Relaxed crystal structures

AgRu(SO4)2 (C2/m), relaxed in r2SCAN:
{"group": "C2/m", "cell": {"a": 8.05, "b": 5.175, "c": 7.312, "beta": 89.38}, "sites": [["Ag", "2a", 0, 0, 0], ["Ru", "2c", 0, 0, 0.5], ["S", "4i", 0.3619, 0, 0.2859], ["O", "4i", 0.252, 0, 0.4476], ["O", "4i", 0.2829, 0, 0.1099], ["O", "8j", 0.0248, 0.2666, 0.7026]]}

Ag4AuRu3(SO4)8 (C2/m), relaxed in r2SCAN:
{"group": "C2/m", "cell": {"a": 16.53, "b": 10.404, "c": 7.286, "beta": 89.44}, "sites": [["Au", "2c", 0, 0, 0.5], ["Ru", "2d", 0, 0.5, 0.5], ["Ru", "4f", 0.25, 0.25, 0.5], ["Ag", "2a", 0, 0, 0], ["Ag", "2b", 0, 0.5, 0], ["Ag", "4e", 0.25, 0.25, 0], ["S", "4i", 0.1899, 0, 0.2955], ["S", "4i", 0.6755, 0, 0.2892], ["S", "8j", 0.4256, 0.2464, 0.2803], ["O", "4i", 0.1452, 0, 0.4654], ["O", "4i", 0.6212, 0, 0.4521], ["O", "8j", 0.3727, 0.2513, 0.4459], ["O", "4i", 0.1464, 0, 0.1244], ["O", "4i", 0.6362, 0, 0.1143], ["O", "8j", 0.3845, 0.2337, 0.1075], ["O", "8j", 0.0213, 0.1379, 0.7238], ["O", "8j", 0.5176, 0.1314, 0.6986], ["O", "8j", 0.2542, 0.3816, 0.7053], ["O", "8j", 0.2702, 0.1164, 0.6987]]}

Ag4AuGa3(SO4)8 (C2/m), relaxed in r2SCAN:
{"group": "C2/m", "cell": {"a": 16.052, "b": 10.331, "c": 7.312, "beta": 87.68}, "sites": [["Au", "2c", 0, 0, 0.5], ["Ga", "2d", 0, 0.5, 0.5], ["Ga", "4f", 0.25, 0.25, 0.5], ["Ag", "2a", 0, 0, 0], ["Ag", "2b", 0, 0.5, 0], ["Ag", "4e", 0.25, 0.25, 0], ["S", "4i", 0.1854, 0, 0.2919], ["S", "4i", 0.6798, 0, 0.2909], ["S", "8j", 0.4276, 0.2425, 0.277], ["O", "4i", 0.1301, 0, 0.4587], ["O", "4i", 0.6185, 0, 0.4477], ["O", "8j", 0.3695, 0.2517, 0.439], ["O", "4i", 0.1449, 0, 0.1196], ["O", "4i", 0.644, 0, 0.1138], ["O", "8j", 0.3883, 0.2279, 0.1038], ["O", "8j", 0.02, 0.137, 0.7316], ["O", "8j", 0.5148, 0.1308, 0.6935], ["O", "8j", 0.2602, 0.382, 0.6957], ["O", "8j", 0.2659, 0.1174, 0.6909]]}

Ag4AuGa3(SO4)8 (P-1), relaxed in r2SCAN:
{"group": "P-1", "cell": {"a": 9.401, "b": 9.694, "c": 7.46, "alpha": 83.47, "beta": 86.64, "gamma": 65.05}, "sites": [["Au", "1b", 0, 0, 0.5], ["Ga", "1f", 0.5, 0, 0.5], ["Ga", "1g", 0, 0.5, 0.5], ["Ga", "1h", 0.5, 0.5, 0.5], ["Ag", "1a", 0, 0, 0], ["Ag", "1d", 0.5, 0, 0], ["Ag", "1c", 0, 0.5, 0], ["Ag", "1e", 0.5, 0.5, 0], ["S", "2i", 0.8015, 0.3478, 0.748], ["O", "2i", 0.8512, 0.1827, 0.763], ["O", "2i", 0.6243, 0.4252, 0.7185], ["O", "2i", 0.8711, 0.3962, 0.5811], ["O", "2i", 0.831, 0.4001, 0.9107], ["S", "2i", 0.3167, 0.8067, 0.6991], ["O", "2i", 0.3402, 0.6565, 0.6445], ["O", "2i", 0.1378, 0.8985, 0.7177], ["O", "2i", 0.3716, 0.8874, 0.5513], ["O", "2i", 0.38, 0.7971, 0.8735], ["S", "2i", 0.827, 0.8059, 0.6998], ["O", "2i", 0.9093, 0.636, 0.7024], ["O", "2i", 0.6567, 0.8517, 0.6701], ["O", "2i", 0.8888, 0.8643, 0.5308], ["O", "2i", 0.8508, 0.8576, 0.8637], ["S", "2i", 0.3273, 0.2987, 0.7131], ["O", "2i", 0.4014, 0.1259, 0.7044], ["O", "2i", 0.1569, 0.355, 0.675], ["O", "2i", 0.3979, 0.3646, 0.5655], ["O", "2i", 0.3508, 0.3274, 0.8915]]}

Ag4AuRu3(SO4)8 (P-1), relaxed in r2SCAN:
{"group": "P-1", "cell": {"a": 9.553, "b": 9.643, "c": 7.404, "alpha": 86.79, "beta": 88.14, "gamma": 66.12}, "sites": [["Au", "1b", 0, 0, 0.5], ["Ru", "1f", 0.5, 0, 0.5], ["Ru", "1g", 0, 0.5, 0.5], ["Ru", "1h", 0.5, 0.5, 0.5], ["Ag", "1a", 0, 0, 0], ["Ag", "1d", 0.5, 0, 0], ["Ag", "1c", 0, 0.5, 0], ["Ag", "1e", 0.5, 0.5, 0], ["S", "2i", 0.8067, 0.3378, 0.7438], ["O", "2i", 0.848, 0.1752, 0.7658], ["O", "2i", 0.6307, 0.4116, 0.7143], ["O", "2i", 0.8782, 0.3722, 0.5745], ["O", "2i", 0.8331, 0.4025, 0.9043], ["S", "2i", 0.3245, 0.812, 0.7105], ["O", "2i", 0.3555, 0.6488, 0.6749], ["O", "2i", 0.1552, 0.8933, 0.7288], ["O", "2i", 0.3782, 0.8725, 0.5447], ["O", "2i", 0.3976, 0.8189, 0.8754], ["S", "2i", 0.8175, 0.8126, 0.7068], ["O", "2i", 0.8677, 0.6434, 0.6911], ["O", "2i", 0.643, 0.8848, 0.7059], ["O", "2i", 0.8719, 0.8683, 0.5419], ["O", "2i", 0.8665, 0.841, 0.8776], ["S", "2i", 0.3206, 0.3153, 0.7101], ["O", "2i", 0.3738, 0.1463, 0.6988], ["O", "2i", 0.1471, 0.3843, 0.6991], ["O", "2i", 0.3793, 0.3714, 0.546], ["O", "2i", 0.3637, 0.3496, 0.8803]]}

Ag3AuRu2(SO4)6 (P-1), relaxed in r2SCAN:
{"group": "P-1", "cell": {"a": 7.995, "b": 8.853, "c": 7.408, "alpha": 89.87, "beta": 87.22, "gamma": 116.37}, "sites": [["Au", "1b", 0, 0, 0.5], ["Ru", "2i", 0.3429, 0.6703, 0.5032], ["Ag", "1a", 0, 0, 0], ["Ag", "2i", 0.3124, 0.6711, 0.0029], ["S", "2i", 0.321, 0.3491, 0.7374], ["O", "2i", 0.1278, 0.2208, 0.7617], ["O", "2i", 0.3136, 0.5197, 0.713], ["O", "2i", 0.4044, 0.3218, 0.5604], ["O", "2i", 0.4305, 0.361, 0.8899], ["S", "2i", 0.9633, 0.6549, 0.7081], ["O", "2i", 0.7707, 0.518, 0.6759], ["O", "2i", 0.9482, 0.8164, 0.7205], ["O", "2i", 0.087, 0.6623, 0.5475], ["O", "2i", 0.0239, 0.6196, 0.877], ["S", "2i", 0.6291, 1.0012, 0.7098], ["O", "2i", 0.4372, 0.8559, 0.6942], ["O", "2i", 0.6063, 0.1636, 0.706], ["O", "2i", 0.7408, 1.0028, 0.5459], ["O", "2i", 0.7014, 0.9905, 0.8813]]}

Ag4AuRu3(SO4)8 (P-1), relaxed in HSE06:
{"group": "P-1", "cell": {"a": 9.651, "b": 9.744, "c": 7.783, "alpha": 90.99, "beta": 92.34, "gamma": 65.17}, "sites": [["Au", "1b", 0, 0, 0.5], ["Ru", "1f", 0.5, 0, 0.5], ["Ru", "1g", 0, 0.5, 0.5], ["Ru", "1h", 0.5, 0.5, 0.5], ["Ag", "1a", 0, 0, 0], ["Ag", "1d", 0.5, 0, 0], ["Ag", "1c", 0, 0.5, 0], ["Ag", "1e", 0.5, 0.5, 0], ["S", "2i", 0.816, 0.3487, 0.7313], ["O", "2i", 0.8806, 0.1893, 0.7708], ["O", "2i", 0.646, 0.3921, 0.6848], ["O", "2i", 0.8844, 0.3766, 0.5772], ["O", "2i", 0.8172, 0.4423, 0.8777], ["S", "2i", 0.3352, 0.8185, 0.7043], ["O", "2i", 0.3839, 0.6491, 0.6781], ["O", "2i", 0.1671, 0.8861, 0.7115], ["O", "2i", 0.3815, 0.8748, 0.5533], ["O", "2i", 0.4028, 0.8388, 0.8657], ["S", "2i", 0.8249, 0.8219, 0.6966], ["O", "2i", 0.8797, 0.6545, 0.6784], ["O", "2i", 0.6522, 0.8896, 0.6906], ["O", "2i", 0.8737, 0.8769, 0.5471], ["O", "2i", 0.8742, 0.8552, 0.8625], ["S", "2i", 0.3305, 0.3264, 0.6949], ["O", "2i", 0.3813, 0.1601, 0.677], ["O", "2i", 0.16, 0.3976, 0.6889], ["O", "2i", 0.3809, 0.3808, 0.5411], ["O", "2i", 0.3863, 0.3595, 0.856]]}

Ag4MnRu3(SO4)8 (C2/m), relaxed in r2SCAN:
{"group": "C2/m", "cell": {"a": 16.109, "b": 10.437, "c": 7.293, "beta": 91.85}, "sites": [["Ag", "2a", 0, 0, 0], ["Ag", "2b", 0, 0.5, 0], ["Ag", "4e", 0.25, 0.25, 0], ["Mn", "2c", 0, 0, 0.5], ["Ru", "2d", 0, 0.5, 0.5], ["Ru", "4f", 0.25, 0.25, 0.5], ["S", "4i", 0.1835, 0, 0.7144], ["S", "4i", 0.3181, 0, 0.2855], ["S", "8j", 0.0709, 0.2533, 0.2809], ["O", "4i", 0.1254, 0, 0.5576], ["O", "4i", 0.1482, 0, 0.8937], ["O", "4i", 0.3567, 0, 0.1104], ["O", "4i", 0.3744, 0, 0.4488], ["O", "8j", 0.0146, 0.3693, 0.2979], ["O", "8j", 0.0175, 0.1384, 0.2869], ["O", "8j", 0.1131, 0.2623, 0.11], ["O", "8j", 0.1266, 0.2526, 0.45], ["O", "8j", 0.2378, 0.3838, 0.703], ["O", "8j", 0.2391, 0.1175, 0.7016]]}

NaAg3Ru2(SO4)6 (C2/m), relaxed in r2SCAN:
{"group": "C2/m", "cell": {"a": 8.085, "b": 15.78, "c": 7.32, "beta": 92.08}, "sites": [["Na", "2a", 0, 0, 0], ["Ag", "2c", 0, 0, 0.5], ["Ag", "4h", 0, 0.3403, 0.5], ["Ru", "4g", 0, 0.3345, 0], ["S", "4i", 0.373, 0, 0.2095], ["S", "8j", 0.146, 0.1712, 0.7802], ["O", "4i", 0.2617, 0, 0.0537], ["O", "4i", 0.3068, 0, 0.3904], ["O", "8j", 0.0125, 0.422, 0.8003], ["O", "8j", 0.035, 0.2495, 0.8035], ["O", "8j", 0.0388, 0.0975, 0.7724], ["O", "8j", 0.2384, 0.1839, 0.618], ["O", "8j", 0.245, 0.3325, 0.0464]]}

Ag3AuRu2(SO4)6 (C2/m), relaxed in r2SCAN:
{"group": "C2/m", "cell": {"a": 7.989, "b": 15.97, "c": 7.363, "beta": 93.07}, "sites": [["Au", "2a", 0, 0, 0], ["Ag", "2c", 0, 0, 0.5], ["Ag", "4h", 0, 0.3355, 0.5], ["Ru", "4g", 0, 0.3348, 0], ["S", "4i", 0.3702, 0, 0.2072], ["S", "8j", 0.1395, 0.1737, 0.7763], ["O", "4i", 0.2598, 0, 0.0404], ["O", "4i", 0.2908, 0, 0.3783], ["O", "8j", 0.0176, 0.4235, 0.8006], ["O", "8j", 0.0326, 0.2524, 0.8], ["O", "8j", 0.0235, 0.1025, 0.7624], ["O", "8j", 0.2309, 0.1837, 0.6143], ["O", "8j", 0.2513, 0.3341, 0.0523]]}

KAg3Ru2(SO4)6 (P-1), relaxed in r2SCAN:
{"group": "P-1", "cell": {"a": 8.732, "b": 8.652, "c": 7.972, "alpha": 95.43, "beta": 73.43, "gamma": 117.96}, "sites": [["K", "1b", 0, 0, 0.5], ["Ru", "2i", 0.3297, 0.659, 0.51], ["Ag", "1a", 0, 0, 0], ["Ag", "2i", 0.4254, 0.6973, 0.0007], ["S", "2i", 0.3094, 0.3534, 0.7339], ["O", "2i", 0.1413, 0.1906, 0.7659], ["O", "2i", 0.2639, 0.4983, 0.7104], ["O", "2i", 0.4321, 0.3423, 0.5608], ["O", "2i", 0.396, 0.4002, 0.8747], ["S", "2i", 0.9222, 0.6146, 0.7199], ["O", "2i", 0.7674, 0.5467, 0.6332], ["O", "2i", 0.9371, 0.7813, 0.7868], ["O", "2i", 0.0879, 0.6499, 0.5682], ["O", "2i", -0.1132, 0.4839, 0.8455], ["S", "2i", 0.5869, -0.0062, 0.6806], ["O", "2i", 0.3991, 0.8475, 0.6827], ["O", "2i", 0.5732, 0.1662, 0.6934], ["O", "2i", 0.7133, -0.0023, 0.5191], ["O", "2i", 0.623, 0.9704, 0.8413]]}

Ag3AuRu2(SO4)6 (P-1), relaxed in r2SCAN:
{"group": "P-1", "cell": {"a": 8.07, "b": 8.85, "c": 14.739, "alpha": 90.17, "beta": 87.35, "gamma": 116.2}, "sites": [["Au", "2i", 0.3339, 0.6659, 0.2505], ["Ru", "2i", 0.6696, 0.334, 0.2484], ["Ru", "2i", 0.996, 0.9958, 0.2506], ["Ag", "1a", 0, 0, 0], ["Ag", "1b", 0, 0, 0.5], ["Ag", "2i", 0.3503, 0.6678, 0.0022], ["Ag", "2i", 0.322, 0.659, 0.5003], ["S", "2i", 0.6594, 0.0211, 0.3687], ["S", "2i", 0.0068, 0.3105, 0.1307], ["S", "2i", 0.3024, 0.3209, 0.3574], ["S", "2i", 0.3655, 0.0103, 0.1431], ["S", "2i", 0.9627, 0.6609, 0.3517], ["S", "2i", 0.7032, 0.6676, 0.1471], ["O", "2i", 0.4784, 0.8802, 0.3851], ["O", "2i", 0.1918, 0.4477, 0.1191], ["O", "2i", 0.6252, 0.1768, 0.351], ["O", "2i", 0.0304, 0.1485, 0.146], ["O", "2i", 0.7477, 0.9941, 0.2822], ["O", "2i", 0.916, 0.3339, 0.2178], ["O", "2i", 0.7755, 0.0616, 0.4456], ["O", "2i", 0.8972, 0.2832, 0.0521], ["O", "2i", 0.1134, 0.1785, 0.3435], ["O", "2i", 0.5552, 0.1557, 0.1553], ["O", "2i", 0.2797, 0.4793, 0.3621], ["O", "2i", 0.3926, 0.8545, 0.1395], ["O", "2i", 0.4199, 0.3305, 0.274], ["O", "2i", 0.2482, 0.0015, 0.2258], ["O", "2i", 0.3708, 0.2927, 0.4413], ["O", "2i", 0.2976, 0.0383, 0.0592], ["O", "2i", 0.7712, 0.5169, 0.3437], ["O", "2i", 0.8931, 0.8123, 0.1539], ["O", "2i", 0.9397, 0.8225, 0.3526], ["O", "2i", 0.7281, 0.5064, 0.1472], ["O", "2i", 0.0728, 0.6631, 0.2689], ["O", "2i", 0.5935, 0.6662, 0.2299], ["O", "2i", 0.0332, 0.6431, 0.4368], ["O", "2i", 0.6289, 0.678, 0.0617]]}

Ag4AuRu3(SO4)8 (P-1), relaxed in r2SCAN:
{"group": "P-1", "cell": {"a": 9.549, "b": 9.738, "c": 9.014, "alpha": 106.95, "beta": 71.03, "gamma": 65.63}, "sites": [["Au", "1a", 0, 0, 0], ["Ru", "1d", 0.5, 0, 0], ["Ru", "1c", 0, 0.5, 0], ["Ru", "1e", 0.5, 0.5, 0], ["Ag", "2i", 0.7489, 0.2475, 0.4978], ["Ag", "2i", 0.2428, 0.2315, 0.4985], ["S", "2i", 0.6876, 0.4704, 0.2433], ["O", "2i", 0.7197, 0.3197, 0.2639], ["O", "2i", 0.524, 0.5326, 0.2168], ["O", "2i", 0.8419, 0.4149, 0.0694], ["O", "2i", 0.6421, 0.6147, 0.3991], ["S", "2i", 0.2195, 0.9178, 0.2089], ["O", "2i", 0.2646, 0.7384, 0.1672], ["O", "2i", 0.0392, 0.0159, 0.2306], ["O", "2i", 0.3557, 0.8968, 0.0481], ["O", "2i", 0.2117, 0.0021, 0.3759], ["S", "2i", 0.7228, 0.9144, 0.1967], ["O", "2i", 0.7783, 0.7401, 0.1857], ["O", "2i", 0.5463, 0.9864, 0.2006], ["O", "2i", 0.858, 0.8825, 0.0297], ["O", "2i", 0.6935, 0.0281, 0.3634], ["S", "2i", 0.2133, 0.4251, 0.2157], ["O", "2i", 0.2734, 0.2507, 0.2016], ["O", "2i", 0.0454, 0.4894, 0.2014], ["O", "2i", 0.3542, 0.3992, 0.0567], ["O", "2i", 0.1644, 0.5482, 0.3896]]}

NaAg3Ru2(SO4)6 (P-1), relaxed in r2SCAN+U:
{"group": "P-1", "cell": {"a": 8.122, "b": 8.893, "c": 8.64, "alpha": 61.99, "beta": 116.49, "gamma": 117.29}, "sites": [["Na", "1a", 0, 0, 0], ["Ru", "2i", 0.3372, 0.6674, 0.0027], ["Ag", "1h", 0.5, 0.5, 0.5], ["Ag", "2i", 0.1426, 0.8414, 0.49], ["S", "2i", 0.3983, 0.2706, 0.2243], ["S", "2i", 0.0493, 0.5811, 0.2217], ["S", "2i", 0.698, 0.9345, 0.2105], ["O", "2i", 0.3574, 0.4346, 0.2013], ["O", "2i", 0.8473, 0.4402, 0.1923], ["O", "2i", 0.2202, 0.1215, 0.2309], ["O", "2i", 0.0277, 0.7287, 0.2318], ["O", "2i", 0.5607, 0.2454, 0.3859], ["O", "2i", 0.1744, 0.4902, 0.3854], ["O", "2i", 0.439, 0.3201, 0.0479], ["O", "2i", 0.1059, 0.6457, 0.0504], ["O", "2i", 0.7597, 0.9835, 0.0575], ["O", "2i", 0.8259, 0.8797, 0.3936], ["O", "2i", 0.6556, 0.0928, 0.1972], ["O", "2i", 0.5047, 0.7804, 0.2013]]}

Ag3Ru2Sb(SO4)6 (P1), relaxed in r2SCAN+U:
{"group": "P1", "cell": {"a": 8.192, "b": 8.736, "c": 7.487, "alpha": 90.52, "beta": 88.23, "gamma": 117.49}, "sites": [["Sb", "1a", 0.0075, 0.0231, 0.5171], ["Ru", "1a", 0.328, 0.6604, 0.4976], ["Ru", "1a", 0.6679, 0.3313, 0.501], ["Ag", "1a", -0.0179, -0.0313, 0.0048], ["Ag", "1a", 0.3518, 0.6728, 0.0015], ["Ag", "1a", 0.654, 0.341, 0.0026], ["S", "1a", 0.3406, 0.363, 0.736], ["S", "1a", 0.9766, 0.6554, 0.7141], ["S", "1a", 0.6193, 0.9894, 0.7093], ["S", "1a", 0.0221, 0.3419, 0.268], ["S", "1a", 0.7026, 0.6748, 0.2999], ["S", "1a", 0.3692, 1.0017, 0.2798], ["O", "1a", 0.203, 0.1964, 0.8067], ["O", "1a", 0.2379, 0.4595, 0.6759], ["O", "1a", 0.4281, 0.3367, 0.5665], ["O", "1a", 0.4752, 0.4645, 0.8675], ["O", "1a", 0.9225, 0.7986, 0.7051], ["O", "1a", 0.8007, 0.4867, 0.7093], ["O", "1a", 0.0844, 0.6675, 0.548], ["O", "1a", 0.0659, 0.6658, 0.8793], ["O", "1a", 0.7223, 0.989, 0.5435], ["O", "1a", 0.7081, 0.9887, 0.8726], ["O", "1a", 0.5838, 0.1422, 0.7026], ["O", "1a", 0.4345, 0.8278, 0.7049], ["O", "1a", 0.0504, 0.1836, 0.2607], ["O", "1a", 0.2114, 0.495, 0.2881], ["O", "1a", 0.9116, 0.3257, 0.4352], ["O", "1a", 0.9433, 0.3601, 0.106], ["O", "1a", 0.8912, 0.8305, 0.3283], ["O", "1a", 0.7357, 0.5204, 0.3007], ["O", "1a", 0.5801, 0.6613, 0.4526], ["O", "1a", 0.6447, 0.699, 0.1274], ["O", "1a", 0.2508, 0.9987, 0.4343], ["O", "1a", 0.293, 0.996, 0.1073], ["O", "1a", 0.5479, 0.1681, 0.2903], ["O", "1a", 0.4115, 0.8533, 0.3011]]}

Ag3Ru2Sb(SO4)6 (C2), relaxed in r2SCAN+U:
{"group": "C2", "cell": {"a": 8.193, "b": 15.52, "c": 7.517, "beta": 89.21}, "sites": [["Sb", "2b", 0, 0.0126, 0.5], ["Ru", "2b", 0, 0.331, 0.5], ["Ru", "2b", 0, 0.6669, 0.5], ["Ag", "2a", 0, 0.9828, 0], ["Ag", "2a", 0, 0.3314, 0], ["Ag", "2a", 0, 0.6658, 0], ["S", "4c", 0.1535, 0.1758, 0.7356], ["S", "4c", 0.144, 0.8334, 0.7034], ["S", "4c", 0.6263, 0.998, 0.7169], ["O", "4c", 0.0685, 0.0936, 0.775], ["O", "4c", 0.0197, 0.2412, 0.6963], ["O", "4c", 0.2514, 0.1645, 0.5686], ["O", "4c", 0.2451, 0.2057, 0.8867], ["O", "4c", 0.0291, 0.9105, 0.6884], ["O", "4c", 0.036, 0.755, 0.6991], ["O", "4c", 0.2495, 0.832, 0.5439], ["O", "4c", 0.2238, 0.8394, 0.872], ["O", "4c", 0.7386, 0.996, 0.5618], ["O", "4c", 0.7043, 0.9978, 0.8878], ["O", "4c", 0.522, 0.0777, 0.7019], ["O", "4c", 0.5154, 0.9208, 0.7021]]}

Ag3BiRu2(SO4)6 (C2), relaxed in r2SCAN+U:
{"group": "C2", "cell": {"a": 8.18, "b": 15.787, "c": 7.481, "beta": 89.3}, "sites": [["Bi", "2b", 0, 0.0117, 0.5], ["Ru", "2b", 0, 0.3338, 0.5], ["Ru", "2b", 0, 0.6664, 0.5], ["Ag", "2a", 0, 0.986, 0], ["Ag", "2a", 0, 0.335, 0], ["Ag", "2a", 0, 0.6634, 0], ["S", "4c", 0.1492, 0.1763, 0.7296], ["S", "4c", 0.145, 0.8294, 0.7118], ["S", "4c", 0.6198, 0.9992, 0.7172], ["O", "4c", 0.0486, 0.098, 0.7571], ["O", "4c", 0.027, 0.247, 0.6995], ["O", "4c", 0.2469, 0.1644, 0.5619], ["O", "4c", 0.2427, 0.1946, 0.8866], ["O", "4c", 0.0323, 0.905, 0.7103], ["O", "4c", 0.0353, 0.7525, 0.6995], ["O", "4c", 0.2485, 0.8326, 0.5485], ["O", "4c", 0.2306, 0.8279, 0.8786], ["O", "4c", 0.7285, 0.9979, 0.5593], ["O", "4c", 0.701, 0.9995, 0.8876], ["O", "4c", 0.5141, 0.0773, 0.703], ["O", "4c", 0.5111, 0.9223, 0.7042]]}

Ag3BiRu2(SO4)6 (P-1), relaxed in r2SCAN:
{"group": "P-1", "cell": {"a": 8.211, "b": 8.879, "c": 8.881, "alpha": 61.96, "beta": 62.82, "gamma": 62.6}, "sites": [["Ag", "1a", 0, 0, 0], ["Ag", "2i", 0.3065, 0.0073, 0.3293], ["Bi", "1h", 0.5, 0.5, 0.5], ["Ru", "2i", 0.1686, 0.5048, 0.165], ["S", "2i", 0.0442, 0.7164, 0.4336], ["S", "2i", 0.2495, 0.2786, 0.924], ["S", "2i", 0.4027, 0.7252, 0.7741], ["O", "2i", 0.0221, 0.7057, 0.2799], ["O", "2i", 0.0613, 0.8895, 0.3847], ["O", "2i", 0.0987, 0.44, 0.8556], ["O", "2i", 0.1346, 0.3024, 0.4078], ["O", "2i", 0.2039, 0.1124, 0.0128], ["O", "2i", 0.2069, 0.5607, 0.4834], ["O", "2i", 0.2203, 0.706, 0.9314], ["O", "2i", 0.2926, 0.3094, 0.0547], ["O", "2i", 0.3647, 0.7363, 0.6186], ["O", "2i", 0.4308, 0.8884, 0.7399], ["O", "2i", 0.4324, 0.2632, 0.7705], ["O", "2i", 0.4369, 0.4432, 0.1871]]}
